Relaxed structures from a DFT study of Si on C's site near the interface of SiO2 on the polar faces of 4H-SiC

They can include metastable forms and reference structures, such as a clean host or a free molecule. Learned potentials proposed many of the starting structures, and made any amorphous part.

A periodic cell (C90H8O63Si121, charge -1, net moment 1 μB), relaxed in HSE06:
282
Lattice="11.0972 0 0 -0.4268 11.089 0 -0.8096 0.6209 25.9901" pbc="T T T"
Si 3.2 7.549 0.288
C 4.1 4.531 0.559
C 4.969 1.607 0.676
C 6.263 6.847 0.707
C 8.291 9.047 0.726
C 2.342 10.594 0.731
C 10.877 0.115 0.792
C 7.989 1.045 0.766
C 1.903 2.384 0.799
C 10.015 3.027 0.822
C 7.06 3.881 0.801
C 0.935 5.23 0.757
C 0.135 8.295 0.842
C 5.373 9.84 0.818
C 9.226 6.047 0.856
Si 2.731 5.644 1.24
Si 3.664 2.843 1.27
Si 5.768 5.128 1.297
Si 7.07 10.34 1.295
Si 1.489 0.666 1.383
Si 6.619 2.168 1.374
Si 0.595 3.541 1.415
Si 8.758 4.309 1.422
Si 7.915 7.316 1.365
Si 5.041 8.097 1.383
Si 1.825 8.893 1.358
Si 9.976 9.507 1.401
Si 4.062 11.018 1.363
Si 9.653 1.353 1.524
Si -0.193 6.572 1.461
C 3.64 2.875 3.197
C 5.751 5.103 3.209
C 2.764 5.801 3.181
C 7.058 10.307 3.222
C 1.491 0.655 3.276
C 6.613 2.143 3.262
C 0.634 3.592 3.295
C 8.753 4.345 3.294
C -0.199 6.56 3.317
C 7.906 7.315 3.258
C 4.926 8.063 3.268
C 1.915 8.806 3.259
C 10.016 9.52 3.288
C 4.053 11.021 3.254
C 9.62 1.377 3.361
Si 4.47 6.329 3.83
Si 6.187 0.417 3.872
Si 3.205 1.158 3.872
Si 0.23 1.879 3.937
Si 8.315 2.623 3.908
Si 5.328 3.379 3.856
Si 2.357 4.097 3.858
Si 10.463 4.834 3.91
Si 7.457 5.59 3.865
Si 1.52 7.061 3.857
Si 9.606 7.798 3.904
Si 6.625 8.566 3.866
Si 3.629 9.292 3.865
Si 0.635 10.02 3.901
Si 8.743 10.743 3.922
C 4.468 6.333 5.741
C 6.181 0.408 5.769
C 3.197 1.16 5.777
C 0.214 1.886 5.813
C 8.309 2.623 5.79
C 5.326 3.373 5.76
C 2.355 4.107 5.764
C 10.457 4.84 5.79
C 7.456 5.59 5.761
C 1.51 7.065 5.76
C 9.602 7.8 5.789
C 6.613 8.56 5.764
C 3.622 9.294 5.769
C 0.633 10.024 5.796
C 8.737 10.748 5.802
Si 1.495 0.659 6.415
Si 9.591 1.387 6.396
Si 6.596 2.129 6.385
Si 3.627 2.88 6.399
Si 0.651 3.617 6.394
Si 8.739 4.354 6.381
Si 5.742 5.104 6.367
Si 2.777 5.834 6.388
Si -0.199 6.571 6.377
Si 7.881 7.321 6.373
Si 4.899 8.058 6.374
Si 1.922 8.79 6.393
Si 10.023 9.525 6.41
Si 7.028 10.272 6.409
Si 4.049 11.014 6.396
C 7.871 7.327 8.249
C 1.487 0.666 8.305
C 9.584 1.387 8.269
C 6.587 2.121 8.269
C 3.623 2.879 8.298
C 0.651 3.622 8.272
C 8.738 4.353 8.261
C 5.734 5.107 8.252
C 2.767 5.836 8.289
C -0.203 6.576 8.255
C 4.894 8.059 8.273
C 1.915 8.792 8.287
C 10.018 9.531 8.294
C 7.021 10.277 8.3
C 4.042 11.015 8.295
Si 6.997 3.853 8.84
Si 9.171 6.111 8.829
Si 7.88 0.915 8.921
Si 4.889 1.646 8.946
Si 1.917 2.397 8.931
Si 10.046 3.102 8.855
Si 4.04 4.604 8.922
Si 1.06 5.342 8.915
Si 6.17 6.827 8.891
Si 3.195 7.561 8.918
Si 0.205 8.296 8.903
Si 8.302 9.042 8.908
Si 5.314 9.779 8.925
Si 2.338 10.518 8.919
Si -0.658 11.262 8.913
C 10.053 3.092 10.715
C 6.982 3.846 10.69
C 9.163 6.118 10.676
C 7.878 0.923 10.83
C 1.909 2.408 10.835
C 4.038 4.607 10.829
C 1.053 5.34 10.823
C 6.165 6.828 10.788
C 3.192 7.565 10.823
C 0.193 8.292 10.792
C 8.294 9.043 10.8
C 5.307 9.781 10.828
C 2.327 10.522 10.806
C -0.668 11.273 10.802
C 4.88 1.648 10.874
Si 8.732 4.352 11.092
Si 1.471 0.674 11.407
Si 5.771 5.091 11.39
Si -0.258 6.558 11.395
Si 7.881 7.296 11.385
Si 1.894 8.797 11.415
Si 10.013 9.54 11.392
Si 7.017 10.279 11.436
Si 9.586 1.425 11.453
Si 6.605 2.163 11.453
Si 3.6 2.9 11.503
Si 0.603 3.62 11.457
Si 2.763 5.841 11.455
Si 4.898 8.058 11.462
Si 4.02 10.995 11.479
C 8.733 4.338 12.815
C 1.469 0.678 13.262
C 5.812 5.082 13.27
C -0.293 6.53 13.294
C 7.893 7.268 13.277
C 1.867 8.796 13.285
C 10.009 9.558 13.258
C 7.011 10.282 13.321
C 9.576 1.454 13.425
C 6.614 2.179 13.385
C 0.557 3.626 13.407
C 2.777 5.858 13.359
C 4.908 8.055 13.401
C 4.01 10.979 13.398
C 3.575 2.922 13.463
Si 10.187 4.792 13.842
Si 7.632 5.436 13.79
Si 9.588 7.814 13.836
Si 8.35 2.882 13.873
Si 4.546 6.299 13.919
Si 1.412 7.073 13.888
Si 6.652 8.527 13.944
Si 0.609 10.047 13.879
Si 8.721 10.777 13.915
Si 6.159 0.43 13.961
Si 3.153 1.147 13.957
Si 0.217 1.874 13.987
Si 5.34 3.416 13.961
Si 2.235 4.196 14.043
Si 3.541 9.216 14.025
C 8.715 4.408 15.131
H 1.244 7.148 15.332
O 4.776 6.166 15.547
O 9.524 7.947 15.465
O 0.653 10.22 15.522
O 8.721 10.518 15.543
O 6.035 0.446 15.574
O 2.94 1.027 15.585
O 0.415 1.663 15.646
O 5.492 3.635 15.591
O 6.971 8.564 15.572
O 3.282 8.943 15.635
O 1.964 4.484 15.657
Si 8.465 9.008 16.099
Si 1.515 0.549 16.212
H 8.698 4.449 16.215
Si 5.155 4.918 16.518
Si 6.176 0.772 17.137
H 10.368 1.785 17.085
Si 2.362 5.139 17.095
O 2.392 6.753 17.071
Si 3.008 8.255 17.093
O 7.416 1.789 17.298
O 3.844 4.581 17.396
O 4.848 1.507 17.715
O 6.234 5.278 17.654
O 8.701 8.958 17.661
O 4.461 8.203 17.768
O 1.21 11.512 17.809
O 9.975 1.572 17.939
O 6.001 10.427 17.857
O 2.006 9.101 18.037
O 1.473 4.609 18.334
Si 8.563 2.19 18.364
O 8.675 3.813 18.472
Si 5.503 9.08 18.613
O 8.898 6.506 18.691
Si 8.299 7.999 18.888
Si 1.421 10.325 18.926
O 6.69 8.045 18.956
Si 4.502 2.234 19.128
O 2.947 2.637 19.274
Si 5.837 5.044 19.251
O 5.439 3.493 19.417
Si 8.657 5.095 19.465
O -0.019 10.044 19.581
Si 1.841 3.737 19.67
H 4.788 5.943 19.72
O 8.109 1.519 19.758
O 4.8 9.548 19.969
O 7.186 5.238 20.122
O 4.898 1.153 20.241
O 0.483 3.023 20.184
O 8.875 8.686 20.199
O 2.454 10.645 20.151
O 9.759 4.876 20.611
Si 9.979 9.727 20.729
Si 4.01 10.761 20.663
O 2.378 4.673 20.901
O 9.197 11.04 21.248
Si 8.614 1.212 21.259
Si -0.561 3.622 21.286
O 9.475 2.505 21.721
O 0.987 6.69 21.804
O -0.401 8.968 21.927
O 7.303 0.982 22.181
Si 1.595 5.253 22.217
O 4.529 10.701 22.187
O 0.352 4.214 22.493
Si 0.067 7.666 22.733
Si 5.619 11.519 23.074
O 9.892 6.745 23.202
O 2.463 5.408 23.57
O 5.209 1.54 23.863
O 0.897 8.21 23.972
Si 2.609 8.627 24.024
O 8.817 4.444 24.147
O 2.443 10.281 24.083
O 4.337 8.66 24.186
O 9.753 2.034 24.345
O 4.25 3.755 24.284
O 4.93 6.158 24.323
O 6.865 8.226 24.325
O 6.257 10.666 24.268
O 0.034 11.318 24.333
O 2.619 1.701 24.423
O 8.785 10.38 24.371
Si 9.592 5.856 24.504
Si 3.657 5.191 24.654
Si 4.106 2.245 24.78
Si 5.397 7.644 24.807
Si 1.555 11.352 24.848
Si 7.387 9.686 24.85
Si 9.676 11.644 24.916
Si 8.794 3.111 25.087
O -0.086 5.662 25.317
O 7.445 2.139 25.378
O 8.573 6.713 25.419
H 1.023 3.014 25.695
H 6.281 4.488 25.697
H -0.641 8.865 25.737
H 4.512 10.407 25.717

A periodic cell (C90H8O63Si121, charge -2), relaxed in HSE06:
282
Lattice="11.0972 0 0 -0.4268 11.089 0 -0.8096 0.6209 25.9901" pbc="T T T"
Si 3.174 7.585 0.047
C 4.095 4.598 0.556
C 6.233 6.93 0.649
C 8.019 1.116 0.734
C 4.986 1.667 0.675
C 8.325 9.091 0.742
C 2.37 10.64 0.748
C 10.905 0.151 0.799
C 1.918 2.427 0.821
C 10.057 3.087 0.824
C 7.075 3.946 0.783
C 0.995 5.292 0.831
C 9.257 6.109 0.806
C 5.373 9.882 0.816
C 0.167 8.339 0.855
Si 3.675 2.908 1.268
Si 5.768 5.195 1.258
Si 2.781 5.792 1.269
Si 7.908 7.361 1.319
Si 4.941 8.126 1.319
Si 1.903 8.883 1.318
Si 7.081 10.387 1.265
Si 1.512 0.703 1.399
Si 6.64 2.227 1.355
Si 0.632 3.597 1.444
Si 8.782 4.367 1.386
Si 10.007 9.546 1.415
Si 4.083 11.074 1.367
Si 9.679 1.403 1.508
Si -0.174 6.622 1.472
C 6.628 2.184 3.249
C 3.651 2.914 3.202
C 5.76 5.149 3.189
C 2.782 5.839 3.216
C 7.911 7.346 3.228
C 4.922 8.1 3.24
C 7.069 10.349 3.205
C 1.504 0.689 3.288
C 0.647 3.626 3.318
C 8.768 4.389 3.271
C -0.188 6.598 3.326
C 1.93 8.839 3.251
C 10.029 9.556 3.297
C 4.066 11.062 3.258
C 9.632 1.414 3.35
Si 5.34 3.421 3.841
Si 7.464 5.626 3.845
Si 4.48 6.371 3.829
Si 6.622 8.599 3.829
Si 6.2 0.455 3.861
Si 3.218 1.196 3.873
Si 0.24 1.91 3.941
Si 8.329 2.663 3.89
Si 2.372 4.136 3.865
Si 10.473 4.87 3.909
Si 1.536 7.1 3.862
Si 9.608 7.83 3.894
Si 3.637 9.323 3.857
Si 0.653 10.045 3.895
Si 8.75 10.778 3.912
C 4.478 6.359 5.745
C 6.616 8.584 5.745
C 6.188 0.435 5.763
C 3.203 1.184 5.782
C 0.217 1.907 5.819
C 8.316 2.65 5.779
C 5.333 3.4 5.754
C 2.361 4.129 5.775
C 10.459 4.865 5.792
C 7.461 5.614 5.751
C 1.513 7.091 5.768
C 9.601 7.824 5.784
C 3.628 9.318 5.769
C 0.638 10.046 5.797
C 8.74 10.774 5.797
Si 1.499 0.679 6.414
Si 9.593 1.41 6.392
Si 6.602 2.154 6.377
Si 3.634 2.902 6.398
Si 0.654 3.639 6.394
Si 8.741 4.378 6.375
Si 5.748 5.128 6.363
Si 2.783 5.857 6.387
Si -0.198 6.595 6.375
Si 7.881 7.344 6.364
Si 4.906 8.082 6.369
Si 1.927 8.813 6.393
Si 10.026 9.547 6.403
Si 7.03 10.293 6.398
Si 4.055 11.036 6.393
C 7.867 7.339 8.246
C 1.486 0.678 8.306
C 9.58 1.399 8.268
C 6.587 2.133 8.267
C 3.625 2.891 8.301
C 0.648 3.635 8.274
C 8.734 4.364 8.26
C 5.734 5.118 8.253
C 2.767 5.849 8.291
C -0.206 6.59 8.256
C 4.894 8.072 8.273
C 1.915 8.805 8.29
C 10.014 9.543 8.292
C 7.018 10.288 8.297
C 4.043 11.027 8.297
Si 6.994 3.862 8.843
Si 9.166 6.12 8.827
Si 7.876 0.923 8.921
Si 4.89 1.655 8.947
Si 1.916 2.408 8.928
Si 10.041 3.112 8.854
Si 4.039 4.615 8.923
Si 1.058 5.354 8.915
Si 6.168 6.836 8.892
Si 3.195 7.571 8.918
Si 0.201 8.308 8.902
Si 8.298 9.052 8.907
Si 5.312 9.788 8.928
Si 2.339 10.529 8.919
Si -0.662 11.272 8.911
C 10.042 3.09 10.715
C 6.973 3.84 10.696
C 9.154 6.116 10.676
C 7.869 0.919 10.834
C 1.901 2.41 10.83
C 4.032 4.607 10.832
C 1.046 5.343 10.826
C 6.158 6.824 10.79
C 3.186 7.564 10.824
C 0.183 8.294 10.792
C 8.283 9.043 10.803
C 5.3 9.779 10.837
C 2.323 10.524 10.807
C -0.678 11.272 10.803
C 4.875 1.646 10.878
Si 8.722 4.349 11.096
Si 1.464 0.675 11.402
Si 5.763 5.086 11.397
Si -0.268 6.559 11.396
Si 7.873 7.293 11.387
Si 1.887 8.797 11.41
Si 10 9.539 11.395
Si 9.575 1.419 11.459
Si 6.596 2.154 11.467
Si 3.592 2.897 11.502
Si 0.593 3.618 11.451
Si 2.758 5.841 11.463
Si 4.89 8.05 11.468
Si 7.007 10.278 11.451
Si 4.015 10.994 11.491
C 8.719 4.324 12.82
C 1.455 0.672 13.253
C 5.802 5.062 13.279
C -0.308 6.522 13.294
C 7.881 7.255 13.278
C 1.855 8.787 13.275
C 9.992 9.546 13.263
C 6.993 10.27 13.342
C 9.558 1.436 13.434
C 6.602 2.155 13.407
C 0.54 3.613 13.392
C 2.768 5.848 13.373
C 4.894 8.033 13.407
C 3.999 10.968 13.415
C 3.56 2.909 13.455
Si 10.176 4.78 13.841
Si 7.62 5.422 13.797
Si 9.572 7.803 13.849
Si 8.337 2.868 13.882
Si 1.397 7.067 13.887
Si 6.634 8.508 13.946
Si 0.595 10.038 13.863
Si 8.704 10.754 13.945
Si 6.14 0.408 14.021
Si 3.134 1.136 13.962
Si 0.199 1.863 13.982
Si 5.324 3.392 13.966
Si 2.217 4.178 14.031
Si 4.545 6.275 13.953
Si 3.527 9.199 14.026
C 8.707 4.395 15.137
H 1.203 7.161 15.325
O 9.493 7.924 15.478
O 0.63 10.211 15.495
O 6.002 0.393 15.642
O 2.907 1.027 15.586
O 0.38 1.653 15.635
O 5.461 3.568 15.595
O 1.917 4.436 15.636
O 4.811 6.105 15.578
O 6.931 8.523 15.57
O 3.273 8.907 15.623
O 8.69 10.468 15.572
Si 8.413 8.957 16.131
Si 1.477 0.537 16.203
H 8.695 4.434 16.222
Si 5.126 4.831 16.552
O 2.369 6.698 16.999
H 10.292 1.716 17.124
Si 2.324 5.096 17.07
Si 2.937 8.216 17.073
Si 6.108 0.635 17.242
O 7.307 1.704 17.418
O 3.788 4.512 17.381
O 6.175 5.058 17.746
O 8.575 8.843 17.697
O 4.354 8.162 17.807
O 1.119 11.47 17.784
O 4.766 1.241 17.905
O 1.828 9.021 17.905
O 5.973 10.29 17.94
O 9.88 1.461 17.956
O 1.43 4.603 18.312
Si 8.498 2.114 18.429
O 8.659 3.736 18.505
Si 5.363 9.003 18.74
O 8.739 6.421 18.766
Si 1.28 10.227 18.861
Si 8.155 7.922 18.953
O 6.554 7.952 19.06
O 2.834 2.533 19.157
Si 4.339 1.959 19.311
Si 5.737 4.765 19.331
O -0.229 9.959 19.399
O 5.332 3.22 19.534
Si 8.559 4.997 19.524
Si 1.821 3.676 19.605
H 4.693 5.683 19.773
O 8.095 1.496 19.862
O 0.43 3.049 20.118
O 4.601 9.421 20.055
O 2.242 10.433 20.1
O 7.088 5.006 20.194
O 8.766 8.613 20.254
O 4.436 0.96 20.539
O 9.672 4.846 20.676
Si 9.913 9.669 20.665
O 2.457 4.529 20.853
Si 3.742 10.444 21.022
Si 8.682 1.207 21.336
Si -0.542 3.627 21.279
O 9.179 10.971 21.275
O 1.049 6.573 21.532
O 9.613 2.448 21.76
O -0.324 8.945 21.799
Si 1.67 5.193 22.118
O 5.039 10.641 22.163
O 7.488 1.183 22.408
O 0.411 4.206 22.457
Si 0.396 7.706 22.498
Si 2.999 9.325 23.057
O 1.678 8.334 23.227
Si 5.767 11.623 23.154
O -0.776 6.906 23.325
O 2.493 5.458 23.479
O 5.173 1.577 23.841
O 4.279 8.612 23.83
O 9.012 4.544 24.142
O 2.63 10.505 24.134
O 4.265 3.833 24.291
O 4.921 6.22 24.293
O 6.81 8.334 24.316
O 0.088 11.292 24.348
O 9.846 2.083 24.377
O 8.824 10.413 24.374
O 6.31 10.824 24.45
O 2.579 1.845 24.469
Si 9.798 5.957 24.519
Si 3.637 5.269 24.637
Si 5.314 7.74 24.718
Si 4.108 2.322 24.775
Si 7.415 9.75 24.883
Si 1.598 11.454 24.885
Si 9.726 11.671 24.924
Si 8.887 3.192 25.076
O 7.5 2.249 25.35
O 0.059 5.7 25.39
O 8.716 6.823 25.371
H 1.026 3.063 25.719
H 6.289 4.54 25.678
H 4.487 10.493 25.716
H -0.657 8.908 25.751
